Relaxed structures: Fm-3m NiSi2(110) on P63/mmc Ru(10-11)

4 cells of NiSi2(110) on 6 of Ru(10-11), with [1-12] along [01-1-1]; the film is strained by +0.4% and −4.0% in the plane and +1.9% along its normal. The learned potential PET-MAD placed the film on the substrate, for up to three pairs of terminations. DFT then relaxed up to 6 Å on each side of the interface, with the rest of the substrate held and the rest of the film rigid, and the same atoms of each slab alone.

The interface (28 Ni, 72 Ru and 56 Si atoms), relaxed in r2SCAN+rVV10:
156
Lattice="-4.0487 4.8653 0 -8.0975 -9.7305 0 0 0 38.4" pbc="T T F"
Ru -10.798 -5.038 7.238
Ru -8.099 -5.038 7.238
Ru -5.4 -5.038 7.238
Ru -6.749 -0.173 7.238
Ru -4.05 -0.173 7.238
Ru -1.351 -0.173 7.238
Ru -9.447 -7.259 7.522
Ru -6.748 -7.259 7.522
Ru -8.098 -2.393 7.522
Ru -5.398 -2.393 7.522
Ru -2.699 -2.393 7.522
Ru -4.049 2.472 7.522
Ru -8.1 -8.813 9.194
Ru -9.449 -3.947 9.194
Ru -6.75 -3.947 9.194
Ru -4.051 -3.947 9.194
Ru -5.4 0.918 9.194
Ru -2.701 0.918 9.194
Ru -10.797 -6.187 9.499
Ru -8.098 -6.187 9.499
Ru -5.399 -6.187 9.499
Ru -6.748 -1.321 9.499
Ru -4.049 -1.321 9.499
Ru -1.35 -1.321 9.499
Ru -9.448 -7.674 11.248
Ru -6.749 -7.674 11.248
Ru -8.098 -2.809 11.248
Ru -5.399 -2.809 11.248
Ru -2.7 -2.809 11.248
Ru -4.049 2.057 11.248
Ru -9.448 -5.054 11.585
Ru -6.748 -5.054 11.585
Ru -8.098 -0.189 11.585
Ru -5.399 -0.188 11.585
Ru -2.7 -0.189 11.585
Ru -4.049 4.677 11.585
Ru -8.101 -6.541 13.29
Ru -9.441 -1.668 13.29
Ru -6.75 -1.688 13.295
Ru -4.048 -1.681 13.291
Ru -5.397 3.179 13.27
Ru -2.699 3.188 13.283
Ru -10.792 -3.918 13.618
Ru -8.099 -3.918 13.618
Ru -5.391 -3.926 13.625
Ru -6.755 0.929 13.618
Ru -4.059 0.937 13.612
Ru -1.346 0.934 13.592
Ru -9.458 -5.365 15.344
Ru -6.758 -5.367 15.314
Ru -5.397 -0.554 15.342
Ru -2.701 -0.514 15.281
Ru -4.044 4.352 15.296
Ru -8.078 -0.55 15.395
Ru -8.118 -7.636 15.69
Ru -9.475 -2.785 15.701
Ru -6.725 -2.795 15.703
Ru -4.009 -2.834 15.702
Ru -5.405 2.036 15.653
Ru -2.679 2.083 15.659
Ru -4.011 0.561 17.293
Ru -8.116 -4.285 17.398
Ru -5.393 -4.319 17.384
Ru -1.378 0.565 17.364
Ru -10.829 -4.287 17.47
Ru -6.697 0.522 17.457
Ru -4.052 3.169 17.547
Ru -6.817 -6.519 17.579
Ru -2.635 -1.709 17.614
Ru -5.295 -1.712 17.71
Ru -9.485 -6.542 17.778
Ru -8.109 -1.718 17.751
Si -8.262 -8.173 19.206
Si -2.711 1.576 19.192
Si -5.315 2.331 19.41
Si -7.119 -4.958 19.491
Si -9.503 -4.555 19.474
Si -6.491 -1.261 19.613
Si -4.721 -5.466 19.663
Si -3.71 -1.951 19.653
Ni -4.653 0.162 19.66
Ni -3.252 3.838 19.714
Ni -6.2 -7.21 19.781
Ni -5.478 -3.381 19.775
Si -3.19 -0.037 21.401
Ni -1.377 1.407 21.366
Si -7.637 -6.897 21.483
Ni -8.357 -4.73 21.543
Ni -2.366 -2.187 21.548
Si -4.608 4.138 21.456
Si -10.187 -6.153 21.555
Si -4.16 -3.658 21.564
Si -6.693 -3.121 21.596
Si -9.154 -2.566 21.644
Si -5.696 0.515 21.577
Ni -7.481 -0.947 21.651
Si -8.237 -8.607 23.372
Si -9.679 -4.412 23.433
Si -2.582 1.711 23.374
Si -5.151 2.393 23.435
Ni -6.435 -7.133 23.511
Si -4.68 -5.58 23.508
Si -7.159 -4.956 23.465
Ni -5.404 -3.405 23.514
Si -3.609 -1.912 23.454
Si -6.155 -1.25 23.476
Ni -4.366 0.24 23.476
Ni -3.374 3.862 23.502
Si -7.674 -6.809 25.397
Si -10.215 -6.146 25.396
Ni -8.438 -4.654 25.396
Si -4.142 -3.713 25.396
Si -6.662 -3.16 25.397
Si -9.203 -2.497 25.396
Ni -2.365 -2.221 25.396
Ni -7.426 -1.005 25.396
Si -3.129 -0.064 25.396
Si -5.65 0.489 25.397
Ni -1.352 1.428 25.396
Si -4.637 4.138 25.397
Si -8.176 -8.578 27.304
Ni -6.414 -7.084 27.308
Si -4.652 -5.589 27.301
Si -7.164 -4.929 27.304
Si -9.713 -4.372 27.301
Ni -5.402 -3.435 27.308
Si -3.64 -1.94 27.301
Si -6.152 -1.28 27.304
Ni -4.39 0.214 27.308
Si -2.628 1.709 27.301
Si -5.14 2.369 27.304
Ni -3.377 3.863 27.308
Ni -8.44 -4.648 29.133
Ni -2.367 -2.215 29.133
Ni -7.428 -0.999 29.133
Ni -1.355 1.434 29.133
Si -7.684 -6.804 29.284
Si -10.208 -6.139 29.285
Si -4.135 -3.706 29.285
Si -6.671 -3.155 29.284
Si -9.196 -2.49 29.285
Si -3.123 -0.057 29.285
Si -5.659 0.494 29.284
Si -4.647 4.143 29.284
Ni -6.416 -7.069 31.104
Ni -5.404 -3.42 31.104
Ni -4.391 0.229 31.104
Ni -3.379 3.878 31.104
Si -8.254 -8.551 31.215
Si -7.242 -4.902 31.215
Si -9.639 -4.373 31.211
Si -3.566 -1.941 31.211
Si -6.23 -1.253 31.215
Si -8.627 -0.725 31.211
Si -2.554 1.708 31.211
Si -5.218 2.396 31.215

The strained slab of Fm-3m NiSi2(110) alone (28 Ni and 56 Si atoms), relaxed in r2SCAN+rVV10:
84
Lattice="-4.0487 4.8653 0 -8.0975 -9.7305 0 0 0 25.6" pbc="T T F"
Si -8.237 -8.544 6.977
Si -7.225 -4.896 6.977
Si -9.628 -4.372 6.978
Si -3.555 -1.939 6.978
Si -6.213 -1.247 6.977
Si -8.616 -0.723 6.978
Si -2.543 1.71 6.978
Si -5.2 2.402 6.977
Ni -6.402 -7.066 7.064
Ni -5.39 -3.417 7.064
Ni -4.378 0.232 7.064
Ni -3.366 3.881 7.064
Si -7.667 -6.794 8.892
Si -10.198 -6.126 8.891
Si -4.124 -3.694 8.891
Si -6.655 -3.145 8.892
Si -9.185 -2.477 8.891
Si -3.112 -0.045 8.891
Si -5.643 0.504 8.892
Si -4.631 4.153 8.892
Ni -8.426 -4.636 9.034
Ni -2.353 -2.203 9.034
Ni -7.414 -0.987 9.034
Ni -1.341 1.446 9.034
Si -8.174 -8.564 10.882
Ni -6.402 -7.07 10.871
Si -7.162 -4.915 10.882
Si -9.69 -4.36 10.882
Ni -5.39 -3.421 10.871
Si -3.617 -1.927 10.882
Si -6.149 -1.266 10.882
Si -8.678 -0.711 10.882
Ni -4.377 0.228 10.871
Si -2.605 1.722 10.882
Si -5.137 2.383 10.882
Ni -3.365 3.877 10.872
Si -7.662 -6.795 12.803
Si -10.203 -6.132 12.801
Ni -8.426 -4.64 12.801
Si -4.13 -3.7 12.801
Si -6.65 -3.146 12.803
Si -9.191 -2.483 12.801
Ni -2.353 -2.207 12.801
Ni -7.414 -0.991 12.801
Si -3.118 -0.051 12.801
Si -5.638 0.503 12.803
Ni -1.341 1.442 12.801
Si -4.625 4.152 12.803
Si -8.164 -8.564 14.709
Ni -6.402 -7.07 14.714
Si -4.64 -5.575 14.707
Si -7.152 -4.915 14.709
Si -9.701 -4.359 14.707
Ni -5.39 -3.421 14.714
Si -3.628 -1.926 14.707
Si -6.14 -1.266 14.709
Ni -4.378 0.227 14.714
Si -2.616 1.723 14.707
Si -5.128 2.382 14.709
Ni -3.366 3.877 14.714
Ni -8.428 -4.634 16.538
Ni -2.355 -2.202 16.538
Ni -7.416 -0.985 16.538
Ni -1.343 1.447 16.538
Si -7.672 -6.79 16.689
Si -10.197 -6.125 16.691
Si -4.123 -3.692 16.691
Si -6.66 -3.141 16.689
Si -9.184 -2.476 16.691
Si -3.111 -0.043 16.691
Si -5.647 0.508 16.689
Si -4.635 4.157 16.689
Ni -6.404 -7.055 18.509
Ni -5.392 -3.406 18.509
Ni -4.379 0.243 18.509
Ni -3.367 3.892 18.509
Si -8.243 -8.537 18.62
Si -7.23 -4.889 18.62
Si -9.627 -4.36 18.616
Si -3.554 -1.927 18.616
Si -6.218 -1.24 18.62
Si -8.615 -0.711 18.616
Si -2.542 1.722 18.616
Si -5.206 2.409 18.62
